Relaxed point defects in La6MoO12 (R-3)

Each is one defect in a periodic cell, named by the atoms that it adds and removes. Nearby atoms may have rearranged, and its site needn't be the most stable one. Unless it was free, the lattice is the bulk crystal's, which may come from another functional.

O in place of one Mo atom (La18Mo2O37, charge -5, atomic moments summing to 0.9 μB), loosely relaxed in r2SCAN:
57
Lattice="0 0 -9.9385 5.1469 -8.9146 0 -5.1469 -8.9146 0" pbc="T T T"
La 0.763 -14.221 -9.804
La -2.406 -11.379 -9.793
La 1.623 -10.018 -9.774
O -1.413 -13.526 -9.159
O 2.142 -12.272 -9.157
O -0.763 -9.852 -9.158
O 0.388 -1.89 -8.888
O 2.854 -8.387 -8.786
O -3.551 -7.175 -8.822
O -4.054 -9.705 -8.476
O -0.945 -7.152 -7.711
O -0.491 -4.357 -7.676
O 1.6 -6.127 -7.643
O -2.178 -11.53 -7.278
O 0.71 -13.832 -7.217
O 1.295 -10.289 -7.209
La -1.572 -13.721 -6.802
La 2.396 -12.33 -6.823
La -0.847 -9.595 -6.825
Mo 0.006 -5.914 -6.675
La -3.648 -7.053 -6.554
La 2.712 -8.496 -6.525
La 0.834 -2.284 -6.331
O -0.82 -15.833 -6.004
O 3.816 -10.585 -5.983
O -2.993 -9.22 -5.903
O 0.521 -7.478 -5.579
O -1.669 -5.603 -5.65
O 1.06 -4.674 -5.516
O -1.124 -13.118 -4.413
O 1.621 -12.19 -4.435
O -0.565 -10.328 -4.417
O 3.022 -8.596 -3.975
O -3.856 -7.233 -3.997
O 0.765 -1.987 -3.987
La -0.874 -15.514 -3.445
La 3.531 -10.795 -3.435
La -2.746 -9.302 -3.449
Mo -0.001 -11.881 -3.334
La 0.81 -8.217 -3.18
La -2.411 -5.515 -3.248
La 1.574 -4.073 -3.128
O -1.341 -7.543 -2.771
O -0.746 -4.006 -2.759
O 2.017 -6.26 -2.739
O 0.606 -13.381 -2.365
O -1.545 -11.69 -2.262
O 0.993 -10.623 -2.342
O -0.725 -15.593 -1.186
O 3.566 -10.665 -1.171
O -2.895 -9.461 -1.198
O -2.201 -5.587 -0.89
O 0.746 -7.998 -0.842
O 1.359 -4.194 -0.763
La -0.909 -3.727 -0.291
La -1.641 -7.816 -0.227
La 2.399 -6.418 -0.191

La in place of one O atom (La19Mo3O35, charge +3), loosely relaxed in r2SCAN:
57
Lattice="0 0 -9.9385 5.1469 -8.9146 0 -5.1469 -8.9146 0" pbc="T T T"
La -0.7 -3.452 -9.909
La 0.826 -14.068 -9.753
La -2.273 -11.406 -9.833
La 1.545 -10.017 -9.786
O -1.343 -13.619 -9.351
O 2.216 -12.282 -9.338
O -0.718 -9.784 -9.26
Mo 4.891 -9.021 -9.105
O 3.272 -8.241 -8.786
O -4.18 -7.755 -8.703
O 0.602 -1.731 -8.707
O -1.106 -7.07 -7.722
O 1.505 -6.042 -7.697
O -0.55 -4.254 -7.579
O 0.812 -13.932 -7.371
O -2.114 -11.495 -7.409
O 1.461 -10.182 -7.395
La -1.553 -13.673 -6.945
La -0.754 -9.559 -6.903
La 2.398 -12.336 -6.775
Mo -0.032 -5.916 -6.592
La -3.583 -7.069 -6.4
La 2.806 -8.564 -6.308
La 0.875 -2.299 -6.338
O -0.862 -15.735 -5.999
O -2.889 -9.26 -5.905
O 3.805 -10.651 -5.784
O 0.577 -7.435 -5.606
O -1.668 -5.629 -5.57
O 1.005 -4.667 -5.434
O -0.951 -12.887 -4.644
O -0.181 -10.235 -4.478
O 1.746 -12.34 -4.36
O -3.956 -7.277 -3.987
La -0.923 -15.096 -3.79
O 3.301 -8.522 -3.766
La -2.25 -9.502 -3.657
O 0.776 -1.783 -3.647
La 3.469 -10.883 -3.455
Mo 0.127 -11.869 -3.378
La -2.45 -5.605 -3.205
La 1.005 -8.125 -3.131
La 1.383 -4.014 -3.057
O -1.199 -7.576 -2.754
O -1.501 -11.56 -2.453
O 2.273 -6.15 -2.531
O 0.418 -13.434 -2.372
O -0.922 -3.979 -2.359
O 1.207 -10.675 -2.306
La -4.738 -8.537 -2.074
O -2.971 -9.482 -1.194
O -3.392 -6.681 -1.245
O 0.815 -7.967 -0.786
O 4.066 -10.017 -0.691
O 1.344 -4.143 -0.688
La -1.538 -7.831 -0.291
La 2.167 -6.227 -0.09

La in place of one O atom (La19Mo3O35, charge +5), loosely relaxed in r2SCAN:
57
Lattice="0 0 -9.9385 5.1469 -8.9146 0 -5.1469 -8.9146 0" pbc="T T T"
La -2.411 -11.316 -9.783
Mo 4.783 -9.285 -9.842
La 0.842 -13.717 -9.731
La 1.446 -10.087 -9.688
La -0.734 -7.348 -9.666
O -0.87 -9.601 -9.257
O -1.325 -13.373 -9.233
O 2.319 -12.145 -9.132
O 3.396 -8.764 -8.763
O 0.396 -1.575 -8.741
O 1.142 -6.471 -7.987
O -0.52 -4.382 -7.61
O -1.391 -7.238 -7.459
O 0.838 -13.954 -7.393
O -2.198 -11.485 -7.404
O 1.287 -10.242 -7.289
La -1.462 -13.623 -6.843
La -0.878 -9.591 -6.808
La 2.423 -12.293 -6.733
Mo 0.005 -5.947 -6.554
La 2.684 -8.55 -6.39
La -3.561 -7.072 -6.351
La 0.82 -2.384 -6.401
O -0.857 -15.774 -6.037
O 3.812 -10.572 -5.881
O -3.047 -9.289 -5.887
O 1.209 -4.864 -5.628
O 0.478 -7.468 -5.524
O -1.622 -5.532 -5.54
O -1.039 -13.064 -4.464
O -0.361 -10.394 -4.372
O 1.75 -12.225 -4.299
O 3.008 -8.552 -4.001
O 0.865 -2.116 -4.017
O -3.774 -7.25 -3.927
La -0.917 -15.41 -3.761
La -2.514 -9.634 -3.658
La 3.712 -10.681 -3.523
La -2.327 -5.189 -3.374
Mo 0.05 -11.922 -3.282
La 0.877 -8.24 -3.069
La 1.578 -4.142 -3.054
O 2.282 -6.285 -2.539
O -0.741 -3.885 -2.517
O 0.519 -13.643 -2.36
O -1.572 -11.613 -2.299
O -1.355 -7.933 -2.286
O 1.05 -10.833 -2.151
La -3.462 -7.399 -1.654
O -3.946 -9.524 -1.07
O 3.749 -10.23 -0.997
O 1.188 -8.012 -0.746
O 1.414 -4.275 -0.655
O -2.219 -5.696 -0.632
O -0.123 -16.308 -0.179
La 2.621 -6.279 -0.173
La -0.77 -3.776 -0.103

La in place of one O atom (La19Mo3O35, charge +4, atomic moments summing to 0.9 μB), loosely relaxed in r2SCAN:
57
Lattice="0 0 -9.9385 5.1469 -8.9146 0 -5.1469 -8.9146 0" pbc="T T T"
La -2.425 -11.296 -9.786
Mo 4.808 -9.241 -9.789
La 0.828 -13.704 -9.742
La 1.491 -10.064 -9.69
La -0.772 -7.342 -9.689
O -0.858 -9.592 -9.252
O -1.344 -13.395 -9.231
O 2.309 -12.15 -9.118
O 3.281 -8.688 -8.79
O 0.415 -1.678 -8.782
O 1.133 -6.461 -7.991
O -0.528 -4.387 -7.598
O -1.396 -7.235 -7.47
O 0.83 -13.94 -7.387
O -2.181 -11.487 -7.397
O 1.283 -10.262 -7.27
La -1.473 -13.63 -6.866
La -0.869 -9.591 -6.82
La 2.415 -12.298 -6.732
Mo 0.005 -5.944 -6.556
La 2.705 -8.567 -6.431
La -3.567 -7.066 -6.365
La 0.818 -2.369 -6.426
O -0.856 -15.775 -6.055
O 3.812 -10.595 -5.864
O -3.041 -9.284 -5.888
O 1.207 -4.864 -5.62
O 0.473 -7.483 -5.536
O -1.627 -5.546 -5.532
O -1.032 -13.055 -4.486
O -0.36 -10.38 -4.363
O 1.76 -12.243 -4.283
O 3.009 -8.556 -4.008
O 0.872 -2.123 -4.021
O -3.794 -7.256 -3.949
La -0.919 -15.415 -3.786
La -2.527 -9.638 -3.647
La 3.729 -10.676 -3.47
Mo 0.06 -11.929 -3.295
La -2.304 -5.231 -3.346
La 0.872 -8.235 -3.086
La 1.572 -4.141 -3.034
O 2.305 -6.28 -2.533
O -0.742 -3.894 -2.523
O 0.505 -13.666 -2.369
O -1.365 -7.818 -2.371
O -1.568 -11.629 -2.298
O 1.049 -10.834 -2.148
La -3.516 -7.428 -1.651
O -3.807 -9.52 -1.059
O 3.77 -10.277 -0.954
O 1.129 -7.994 -0.779
O 1.409 -4.297 -0.652
O -2.248 -5.691 -0.637
La 2.62 -6.325 -0.152
O -0.047 -16.261 -0.054
La -0.762 -3.725 -0.092

La in place of one Mo atom (La19Mo2O36, charge -3), loosely relaxed in r2SCAN:
57
Lattice="0 0 -9.9385 5.1469 -8.9146 0 -5.1469 -8.9146 0" pbc="T T T"
La -0.001 0 -9.937
La 0.821 -14.156 -9.744
La -2.373 -11.465 -9.741
La 1.553 -10.038 -9.74
O -1.387 -13.595 -9.157
O 2.166 -12.234 -9.158
O -0.785 -9.833 -9.154
O 3.088 -8.442 -8.823
O -3.709 -7.366 -8.827
O 0.622 -2.02 -8.829
O 1.581 -6.22 -7.651
O -1.038 -7.173 -7.646
O -0.549 -4.425 -7.641
O 0.755 -13.854 -7.245
O -2.08 -11.559 -7.239
O 1.323 -10.243 -7.239
La -1.561 -13.759 -6.779
La 2.392 -12.298 -6.783
La -0.842 -9.6 -6.778
Mo 0 -5.943 -6.624
La 2.726 -8.489 -6.466
La -3.563 -7.021 -6.468
La 0.842 -2.321 -6.47
O -0.776 -15.84 -5.963
O 3.815 -10.583 -5.966
O -3.042 -9.233 -5.964
O 0.522 -7.509 -5.549
O -1.613 -5.615 -5.54
O 1.097 -4.711 -5.545
O -1.099 -13.119 -4.388
O 1.61 -12.213 -4.396
O -0.526 -10.32 -4.386
O 3.039 -8.594 -3.972
O -3.814 -7.246 -3.972
O 0.774 -1.991 -3.976
La -0.841 -15.51 -3.469
La 3.561 -10.803 -3.468
La -2.73 -9.342 -3.471
Mo -0.001 -11.886 -3.312
La 0.839 -8.229 -3.157
La -2.392 -5.532 -3.155
La 1.561 -4.072 -3.156
O -1.327 -7.589 -2.696
O 2.081 -6.272 -2.697
O -0.757 -3.973 -2.692
O 0.549 -13.402 -2.294
O -1.582 -11.608 -2.283
O 1.037 -10.656 -2.29
O -0.624 -15.804 -1.107
O 3.706 -10.465 -1.107
O -3.089 -9.387 -1.112
O 0.779 -7.998 -0.782
O -2.164 -5.594 -0.78
O 1.389 -4.239 -0.78
La -1.555 -7.787 -0.193
La 2.368 -6.37 -0.193
La -0.814 -3.675 -0.192

La in place of one Mo atom (La19Mo2O36, charge -2, atomic moments summing to 0.9 μB), loosely relaxed in r2SCAN:
57
Lattice="0 0 -9.9385 5.1469 -8.9146 0 -5.1469 -8.9146 0" pbc="T T T"
La -0.001 0 -9.937
La -2.355 -11.465 -9.757
La 1.554 -10.054 -9.75
La 0.825 -14.154 -9.742
O -1.385 -13.593 -9.162
O 2.17 -12.236 -9.152
O -0.78 -9.832 -9.166
O 3.11 -8.444 -8.824
O -3.711 -7.374 -8.831
O 0.622 -2.01 -8.848
O -1.036 -7.17 -7.648
O 1.59 -6.233 -7.645
O -0.537 -4.421 -7.641
O 0.758 -13.856 -7.252
O -2.094 -11.556 -7.256
O 1.333 -10.232 -7.249
La -1.564 -13.76 -6.768
La 2.395 -12.298 -6.78
La -0.828 -9.6 -6.787
Mo -0.001 -5.945 -6.623
La 2.727 -8.474 -6.452
La -3.56 -7.023 -6.474
La 0.832 -2.326 -6.467
O -0.77 -15.835 -5.954
O 3.808 -10.577 -5.958
O -3.033 -9.241 -5.966
O 0.52 -7.509 -5.545
O -1.611 -5.611 -5.543
O 1.106 -4.711 -5.549
O -1.109 -13.118 -4.386
O 1.609 -12.217 -4.394
O -0.523 -10.32 -4.391
O 3.03 -8.589 -3.969
O -3.808 -7.251 -3.977
O 0.769 -1.996 -3.983
La -0.834 -15.503 -3.472
La 3.557 -10.807 -3.462
La -2.728 -9.354 -3.483
Mo -0.001 -11.884 -3.312
La -2.394 -5.53 -3.157
La 1.564 -4.073 -3.167
La 0.826 -8.231 -3.149
O -1.334 -7.596 -2.685
O 2.093 -6.275 -2.68
O -0.758 -3.972 -2.683
O 0.536 -13.407 -2.295
O -1.592 -11.596 -2.292
O 1.034 -10.659 -2.288
O -0.623 -15.819 -1.09
O 3.71 -10.454 -1.105
O -3.112 -9.385 -1.112
O 0.778 -7.998 -0.77
O -2.171 -5.593 -0.783
O 1.383 -4.238 -0.774
La -1.556 -7.776 -0.184
La 2.354 -6.365 -0.179
La -0.827 -3.675 -0.193

Mo in place of one O atom (La18Mo4O35, charge +2), loosely relaxed in r2SCAN:
57
Lattice="0 0 -9.9385 5.1469 -8.9146 0 -5.1469 -8.9146 0" pbc="T T T"
La -2.478 -11.291 -9.891
La 0.894 -14.144 -9.797
La 1.491 -9.998 -9.736
O -1.554 -14.56 -9.462
La 1.086 -5.898 -9.386
O -0.803 -9.829 -9.253
O 2.13 -12.176 -9.23
O -3.812 -7.639 -8.976
O 0.52 -1.655 -8.977
O 3.528 -8.54 -8.891
O -0.239 -4.479 -7.763
O -0.811 -7.115 -7.746
O -2.097 -11.701 -7.538
O 0.77 -13.901 -7.424
O 1.38 -10.199 -7.326
O 1.795 -6.373 -7.273
La -0.813 -9.682 -6.857
La -1.492 -13.812 -6.774
La 2.399 -12.302 -6.836
La 0.871 -2.346 -6.568
La 2.807 -8.51 -6.463
La -3.546 -7.096 -6.538
Mo -0.036 -5.988 -6.359
O -0.65 -15.859 -5.97
O 3.856 -10.663 -5.965
O -2.96 -9.294 -6.031
O -1.687 -5.538 -5.635
O 0.329 -7.505 -5.372
O 1.011 -4.748 -5.41
O -1.113 -13.173 -4.393
O 1.618 -12.234 -4.396
O -0.444 -10.389 -4.415
O 2.998 -8.528 -4.119
O -3.66 -7.218 -4.077
O 0.924 -2.094 -4.041
La -0.661 -15.506 -3.612
La 3.71 -10.719 -3.582
La -2.649 -9.347 -3.58
Mo 0.06 -11.897 -3.342
La -2.315 -5.497 -3.113
La 1.663 -4.068 -3.121
La 0.947 -8.288 -3.01
O -0.757 -3.838 -2.655
O -1.237 -7.617 -2.637
O 0.557 -13.492 -2.304
O -1.587 -11.575 -2.307
O 1.064 -10.698 -2.24
O 2.664 -6.58 -2.123
O 3.84 -9.84 -1.175
O -3.44 -9.254 -1.199
O 1.281 -4.042 -0.784
O -2.047 -5.544 -0.689
O 0.806 -7.883 -0.607
Mo 3.485 -7.321 -0.477
La -1.644 -7.812 -0.257
La -0.914 -3.285 -0.299
Mo -5.023 -8.764 -0.105

Mo in place of one O atom (La18Mo4O35, charge +4), loosely relaxed in r2SCAN:
57
Lattice="0 0 -9.9385 5.1469 -8.9146 0 -5.1469 -8.9146 0" pbc="T T T"
Mo 5.013 -9.122 -9.927
La 0.78 -13.783 -9.759
La -2.307 -11.331 -9.783
La 1.594 -10.01 -9.77
La -0.875 -7.417 -9.778
O -0.757 -9.643 -9.266
O -4.146 -7.468 -9.278
O -1.393 -13.471 -9.196
O 2.291 -12.182 -9.24
O 3.527 -8.419 -9.026
O 0.6 -1.526 -8.854
O 1.181 -6.416 -7.962
O -0.575 -4.368 -7.655
O -1.341 -7.257 -7.534
O 0.775 -13.854 -7.364
O 1.378 -10.166 -7.373
O -2.142 -11.482 -7.347
La -1.512 -13.652 -6.788
La 2.398 -12.279 -6.758
La -0.825 -9.579 -6.801
La -3.62 -7.1 -6.776
Mo -0.037 -5.928 -6.57
La 2.739 -8.504 -6.45
La 0.816 -2.301 -6.441
O -0.749 -15.799 -5.946
O 3.795 -10.549 -5.929
O -3.081 -9.178 -5.895
O 0.48 -7.456 -5.561
O -1.688 -5.62 -5.584
O 1.126 -4.811 -5.631
O -1.066 -13.07 -4.449
O -0.418 -10.333 -4.41
O 1.697 -12.276 -4.335
O 0.76 -2.133 -4.05
O 2.9 -8.574 -4.045
La -0.916 -15.5 -3.625
La -2.617 -9.594 -3.603
La 3.581 -10.744 -3.519
Mo 0.018 -11.896 -3.314
La -2.468 -5.386 -3.302
O -3.926 -7.412 -3.153
La 0.784 -8.253 -3.145
La 1.519 -4.121 -3.1
O 2.214 -6.258 -2.584
O -0.868 -4.004 -2.496
O 0.451 -13.478 -2.315
O -1.59 -11.581 -2.32
O 1.075 -10.708 -2.258
O -1.593 -7.945 -2.256
O -3.636 -9.607 -1.221
Mo -3.572 -7.697 -1.249
O 3.908 -10.175 -1.048
O -2.586 -6.006 -0.865
O 1.073 -7.982 -0.837
O 1.387 -4.197 -0.691
La 2.485 -6.248 -0.197
La -0.738 -3.61 -0.128

Mo in place of one O atom (La18Mo4O35, charge +6), loosely relaxed in r2SCAN:
57
Lattice="0 0 -9.9385 5.1469 -8.9146 0 -5.1469 -8.9146 0" pbc="T T T"
La -2.439 -11.319 -9.806
La 1.495 -9.898 -9.728
O -0.805 -9.826 -9.235
O -1.169 -14.111 -9.068
O 2.196 -12.069 -9.12
O 0.332 -1.542 -8.903
O 3.676 -8.334 -8.814
O -3.9 -7.836 -8.57
Mo -0.22 -15.667 -8.536
O -1.012 -7.124 -7.666
O -0.436 -4.41 -7.689
O 1.701 -6.286 -7.571
O -2.147 -11.654 -7.449
O 1.422 -10.104 -7.33
O 0.452 -14.563 -7.145
La 2.394 -12.328 -6.795
La -0.773 -9.685 -6.827
Mo 0.07 -5.905 -6.626
La -1.809 -13.637 -6.549
La 2.731 -8.503 -6.418
La 0.801 -2.233 -6.403
La -3.073 -7.136 -6.273
O 3.725 -10.689 -5.965
O -2.872 -9.36 -5.858
O 0.494 -7.494 -5.55
O -1.503 -5.501 -5.531
O 1.152 -4.658 -5.547
O 1.516 -12.141 -4.473
O -1.189 -13.104 -4.341
O -0.436 -10.281 -4.267
O 3.048 -8.515 -4.087
O -3.856 -7.296 -4.085
O 0.722 -2.018 -4.023
La 3.554 -10.818 -3.565
La -2.753 -9.402 -3.47
Mo -0.038 -11.873 -3.407
La -0.762 -15.63 -3.167
La 0.796 -8.089 -3.186
La -2.34 -5.542 -3.159
La 1.539 -4.07 -3.109
O 0.54 -13.721 -2.579
O -1.42 -7.639 -2.574
O 2.166 -6.269 -2.511
O -0.812 -3.881 -2.526
O -1.606 -11.617 -2.21
O 1.035 -11.162 -1.992
O 3.91 -10.065 -1.137
O -3.608 -9.27 -1.039
O -0.335 -16.193 -0.706
O 0.684 -7.948 -0.738
O -2.342 -5.505 -0.687
O 1.385 -4.151 -0.613
La 0.791 -13.364 -0.423
La -1.627 -7.682 -0.16
La 2.072 -6.279 -0.151
La -0.862 -3.713 -0.154
Mo -0.062 -0.238 -0.169

Mo in place of one O atom (La18Mo4O35, charge +8), loosely relaxed in r2SCAN:
57
Lattice="0 0 -9.9385 5.1469 -8.9146 0 -5.1469 -8.9146 0" pbc="T T T"
La 0.736 -14.127 -9.889
Mo -0.016 -0.04 -9.866
La -2.505 -11.501 -9.787
La 1.546 -10.097 -9.732
O -1.388 -13.557 -9.212
O -0.79 -9.999 -9.227
O 2.143 -12.334 -9.111
O 0.258 -1.653 -9.054
O 3.489 -8.601 -8.902
O -4.097 -7.798 -8.835
O 1.5 -6.389 -7.762
O -1.137 -7.311 -7.675
O -0.557 -4.428 -7.606
O -2.43 -11.498 -7.398
O 1.422 -10.145 -7.329
La -2.055 -13.687 -7.014
La -0.821 -9.774 -6.856
La 2.456 -12.21 -6.777
La -3.236 -7.216 -6.686
O 0.608 -13.921 -6.625
La 2.686 -8.393 -6.628
Mo -0.033 -6.019 -6.561
La 0.688 -2.178 -6.37
O -3.006 -9.243 -5.745
O 3.65 -10.327 -5.591
O 0.568 -7.552 -5.564
O -1.598 -5.749 -5.571
O 1.051 -4.801 -5.603
O -1.186 -15.347 -5.273
Mo 0.125 -14.088 -4.851
O -1.237 -12.837 -4.653
O 1.473 -12.61 -4.485
O 1.117 -15.585 -4.291
O -0.344 -10.402 -4.289
O 0.813 -2.219 -3.988
La -2.717 -9.607 -3.443
La 3.697 -11.045 -3.336
La 1.61 -4.376 -3.183
Mo -0.034 -11.788 -3.142
La 0.751 -8.312 -3.127
La -2.199 -5.689 -3.101
La -0.753 -16.469 -2.904
O 0.122 -13.708 -2.732
O -1.381 -7.821 -2.709
O 2.351 -6.657 -2.709
O -0.731 -4.065 -2.571
O -1.576 -11.578 -2.232
O 1.239 -10.989 -2.184
O 3.964 -9.551 -1.454
O -3.679 -9.185 -1.127
O -0.481 -15.972 -0.823
O 0.723 -8.1 -0.815
O 1.388 -4.389 -0.808
O -2.246 -5.74 -0.739
La -1.561 -7.932 -0.169
La 2.342 -6.464 -0.19
La -0.814 -4.003 -0.032

Mo in place of one O atom (La18Mo4O35, charge +3, atomic moments summing to 0.8 μB), loosely relaxed in r2SCAN:
57
Lattice="0 0 -9.9385 5.1469 -8.9146 0 -5.1469 -8.9146 0" pbc="T T T"
La 0.739 -13.702 -9.783
La -2.401 -11.345 -9.767
La 1.557 -10.008 -9.762
Mo 4.927 -9.14 -9.847
O -0.793 -9.73 -9.293
O -1.426 -13.462 -9.216
O 2.283 -12.177 -9.198
O -3.861 -7.808 -9.112
O 3.479 -8.404 -8.961
O 0.513 -1.678 -8.85
O 1.503 -6.26 -7.751
O -1.138 -7.183 -7.651
O -0.517 -4.365 -7.637
O 0.769 -13.86 -7.406
O 1.378 -10.164 -7.362
O -2.147 -11.482 -7.337
La -1.56 -13.684 -6.825
La -0.81 -9.577 -6.8
La -3.544 -7.081 -6.8
La 2.405 -12.297 -6.736
Mo 0.033 -5.923 -6.582
La 2.769 -8.502 -6.435
La 0.833 -2.274 -6.41
O -0.693 -15.802 -5.994
O 3.796 -10.586 -5.904
O -3.017 -9.142 -5.861
O 0.513 -7.475 -5.577
O -1.692 -5.652 -5.617
O 1.075 -4.764 -5.525
O -1.094 -13.022 -4.479
O -0.408 -10.313 -4.422
O 1.687 -12.264 -4.334
O 3.005 -8.559 -4.061
O 0.794 -2.08 -4.018
La -0.928 -15.436 -3.684
La -2.571 -9.516 -3.552
La 3.609 -10.745 -3.475
Mo 0.03 -11.891 -3.338
La -2.388 -5.495 -3.296
La 0.854 -8.235 -3.157
O -4 -7.45 -3.167
La 1.523 -4.088 -3.091
O -1.314 -7.658 -2.599
O 2.233 -6.251 -2.585
O -0.874 -3.999 -2.489
O 0.398 -13.471 -2.349
O -1.593 -11.529 -2.314
O 1.078 -10.704 -2.252
Mo -3.914 -7.695 -1.254
O -3.741 -9.595 -1.25
O 3.832 -10.263 -0.962
O -2.801 -6.051 -0.929
O 0.977 -7.952 -0.757
O 1.366 -4.226 -0.694
La 2.455 -6.266 -0.193
La -0.745 -3.609 -0.091
La -1.14 -7.57 -0.023

Mo in place of one O atom (La18Mo4O35, charge +5, atomic moments summing to 0.9 μB), loosely relaxed in r2SCAN:
57
Lattice="0 0 -9.9385 5.1469 -8.9146 0 -5.1469 -8.9146 0" pbc="T T T"
La -2.396 -11.27 -9.844
La 1.539 -9.966 -9.711
O -0.796 -9.79 -9.235
O 2.167 -12.188 -9.109
O 0.53 -1.303 -8.877
O -0.981 -14.258 -8.792
O 3.313 -8.51 -8.768
O -3.733 -6.971 -8.78
Mo -0.477 -16.111 -8.519
O -0.461 -4.311 -7.66
O -1.029 -7.14 -7.609
O 1.59 -6.241 -7.625
O -2.157 -11.627 -7.464
O 1.352 -10.208 -7.286
La -0.83 -9.695 -6.858
La 2.469 -12.261 -6.755
O -0.59 -15.907 -6.582
La -1.875 -13.682 -6.557
Mo 0.01 -5.894 -6.634
La -3.247 -7.064 -6.35
La 0.789 -2.201 -6.443
La 2.582 -8.522 -6.32
O -2.927 -9.219 -5.955
O 3.728 -10.626 -5.945
O -1.623 -5.461 -5.602
O 1.134 -4.6 -5.558
O 0.49 -7.32 -5.441
O 1.582 -12.22 -4.454
O -1.106 -13.178 -4.381
O -0.446 -10.346 -4.392
O -3.774 -7.211 -4.062
O 0.791 -1.95 -4.057
O 3.065 -8.516 -4.023
La 3.603 -10.785 -3.517
La -2.693 -9.324 -3.53
La -0.752 -15.501 -3.375
Mo 0.037 -11.837 -3.387
La -2.265 -5.499 -3.203
La 1.589 -4.024 -3.154
La 0.859 -8.151 -3.082
O -1.346 -7.624 -2.583
O 2.189 -6.233 -2.556
O -0.72 -3.84 -2.57
O 0.575 -13.621 -2.451
O -1.542 -11.594 -2.27
O 1.1 -10.863 -2.193
O 3.872 -10.156 -1.073
O -3.48 -9.258 -1.138
O -0.479 -16.218 -0.798
O -2.074 -5.482 -0.77
O 0.77 -7.927 -0.694
O 1.459 -4.121 -0.624
Mo 0.024 -0.176 -0.303
La 0.94 -13.792 -0.232
La -1.551 -7.663 -0.165
La 2.189 -6.256 -0.197
La -0.796 -3.637 -0.164

Mo in place of one O atom (La18Mo4O35, charge +7, atomic moments summing to 0.9 μB), loosely relaxed in r2SCAN:
57
Lattice="0 0 -9.9385 5.1469 -8.9146 0 -5.1469 -8.9146 0" pbc="T T T"
Mo -0.005 -0.031 -9.895
La 0.743 -14.175 -9.781
La -2.493 -11.507 -9.79
La 1.537 -10.09 -9.714
O -1.395 -13.574 -9.22
O -0.786 -9.996 -9.216
O 2.143 -12.32 -9.114
O 0.246 -1.648 -9.061
O 3.495 -8.597 -8.921
O -4.09 -7.794 -8.83
O 1.492 -6.393 -7.769
O -1.146 -7.319 -7.65
O -0.569 -4.441 -7.616
O -2.421 -11.521 -7.404
O 1.419 -10.156 -7.317
La -2.025 -13.73 -6.993
La 2.447 -12.22 -6.769
La -0.822 -9.796 -6.829
O 0.639 -13.957 -6.692
La 2.714 -8.38 -6.629
La -3.263 -7.234 -6.642
Mo -0.04 -6.027 -6.561
La 0.701 -2.204 -6.373
O -2.998 -9.284 -5.746
O 3.666 -10.341 -5.609
O 0.576 -7.55 -5.561
O 1.052 -4.795 -5.613
O -1.589 -5.741 -5.549
O -1.177 -15.464 -5.359
Mo 0.113 -14.064 -4.879
O -1.245 -12.831 -4.663
O 1.452 -12.519 -4.462
O 1.128 -15.625 -4.312
O -0.381 -10.356 -4.262
O 0.805 -2.22 -3.984
La 3.685 -11.04 -3.351
La -2.713 -9.611 -3.434
La 1.607 -4.364 -3.184
Mo 0.002 -11.784 -3.133
La 0.717 -8.293 -3.129
La -2.278 -5.668 -3.082
La -0.759 -16.413 -2.98
O 0.115 -13.681 -2.717
O -1.407 -7.791 -2.695
O 2.33 -6.637 -2.711
O -0.754 -4.06 -2.573
O -1.59 -11.58 -2.245
O 1.247 -10.916 -2.181
O 4.023 -9.54 -1.486
O -3.613 -9.217 -1.082
O -0.45 -15.978 -0.846
O 0.72 -8.092 -0.808
O 1.378 -4.391 -0.806
O -2.255 -5.733 -0.713
La -1.561 -7.923 -0.151
La 2.356 -6.469 -0.201
La -0.817 -3.991 -0.038

Mo in place of one La atom (La17Mo4O36, charge +3), loosely relaxed in r2SCAN:
57
Lattice="0 0 -9.9385 5.1469 -8.9146 0 -5.1469 -8.9146 0" pbc="T T T"
La -2.394 -11.472 -9.753
La 0.837 -14.185 -9.728
La 1.582 -10.017 -9.74
O -0.77 -9.877 -9.272
O -1.378 -13.582 -9.215
O 2.187 -12.208 -9.211
O 0.539 -1.623 -8.854
O 3.536 -8.659 -8.827
O -3.887 -7.767 -8.814
O -1.133 -7.192 -7.681
O 1.607 -6.307 -7.715
O -0.503 -4.419 -7.693
O 0.755 -13.959 -7.318
O -2.152 -11.547 -7.28
O 1.334 -10.214 -7.329
La -1.599 -13.734 -6.853
La 2.384 -12.326 -6.827
La -0.835 -9.586 -6.789
La 2.724 -8.552 -6.579
La -3.447 -7.067 -6.612
Mo 0.006 -5.932 -6.637
La 0.803 -2.252 -6.476
O -0.786 -15.841 -5.79
O 3.746 -10.621 -5.846
O -3.035 -9.168 -5.765
O 0.543 -7.514 -5.613
O -1.622 -5.643 -5.568
O 1.08 -4.755 -5.588
O 1.317 -12.273 -4.44
O -1.285 -13.817 -4.324
O -0.438 -10.141 -4.288
O 3.16 -8.372 -4.103
O 0.846 -2.111 -4.004
Mo -1.095 -15.595 -3.943
La 3.761 -10.681 -3.462
O 0.554 -15.89 -3.405
La -2.7 -9.459 -3.427
La 0.763 -8.141 -3.224
La 1.593 -4.173 -3.183
Mo 0.204 -11.642 -3.139
La -2.491 -5.459 -3.116
O -1.455 -7.563 -2.766
O 2.609 -6.396 -2.709
O -0.883 -3.904 -2.691
O -1.606 -11.57 -2.484
O 1.306 -10.443 -2.321
O 0.596 -13.025 -2.028
O 4.122 -10.123 -1.058
O -3.508 -9.316 -1.041
O -0.426 -16.279 -0.803
O 0.791 -7.926 -0.844
O -2.167 -5.609 -0.77
O 1.387 -4.332 -0.834
La -1.559 -7.797 -0.177
La 2.461 -6.416 -0.174
La -0.812 -3.69 -0.194
Mo -5.096 -8.944 -0.017
